Relaxed structures from a DFT study of the aqueous equilibrium [Al(C2O4)2(H2O)2]⁻ + C2O4²⁻ ⇌ [Al(C2O4)3]³⁻ + 2 H2O; ligand, in any protonation state: oxalate

They can include metastable forms and fragments. Learned potentials proposed many of the starting structures.

A dissolved species (1 Al, 6 C and 12 O atoms, charge -3, singlet), relaxed in B3LYP-D4 in a continuum of water:
19
pbc="F F F"
Al -0.002 0.003 0.003
O -0.179 -1.841 0.447
C -0.142 -2.66 -0.544
O -0.233 -3.884 -0.481
C 0.038 -1.931 -1.914
O 0.116 -0.654 -1.783
O 0.092 -2.559 -2.968
O 3.743 1.166 0.124
C 2.531 1 0.01
O 1.877 -0.067 0.308
C 1.605 2.133 -0.539
O 0.37 1.776 -0.587
O 2.062 3.224 -0.872
O -0.318 0.509 1.812
C -1.536 0.798 2.106
O -1.957 1.148 3.206
C -2.494 0.659 0.879
O -1.876 0.289 -0.187
O -3.697 0.892 0.979

A dissolved species with 12 outer waters (1 Al, 6 C, 24 H and 24 O atoms, charge -3, singlet), relaxed in B3LYP-D4 in a continuum of water:
55
pbc="F F F"
Al 0.042 0.717 -0.098
O -0.36 -1.075 0.419
C -0.239 -1.962 -0.506
O -0.355 -3.177 -0.377
C 0.081 -1.322 -1.888
O 0.262 -0.059 -1.823
O 0.129 -2.015 -2.91
O 3.868 1.465 0.389
C 2.659 1.428 0.146
O 1.866 0.457 0.405
C 1.931 2.622 -0.54
O 0.681 2.397 -0.715
O 2.542 3.642 -0.857
O -0.371 1.339 1.651
C -1.574 1.758 1.824
O -2.061 2.159 2.879
C -2.413 1.687 0.513
O -1.752 1.198 -0.471
O -3.584 2.068 0.488
O -1.911 -0.1 4.587
H -2.432 -0.123 5.404
H -2.016 0.804 4.226
O -1.792 -4.062 -3.168
H -1.088 -3.386 -3.056
H -2.158 -3.891 -4.049
O 0.698 -0.69 -5.302
H 0.801 -1.392 -5.961
H 0.5 -1.165 -4.463
O 1.007 5.653 -2.036
H 1.627 6.377 -2.209
H 1.558 4.949 -1.624
O -2.604 -1.353 2.151
H -2.392 -1.005 3.043
H -1.798 -1.195 1.619
O -2.473 -3.987 1.286
H -2.635 -3.122 1.729
H -1.629 -3.827 0.815
O -4.858 1.893 -1.99
H -4.413 1.954 -1.113
H -5.726 2.299 -1.852
O 5.777 3.456 -0.032
H 5.038 2.818 0.073
H 5.369 4.227 -0.453
O 2.888 -2.141 0.996
H 2.407 -1.315 0.792
H 3.794 -1.813 1.174
O -3.834 -3.859 -1.213
H -3.101 -3.908 -1.864
H -3.398 -3.907 -0.335
O 0.824 -0.153 3.771
H 0.556 0.387 3.002
H -0.02 -0.266 4.249
O 5.285 -0.696 1.426
H 4.804 0.082 1.059
H 5.994 -0.87 0.788
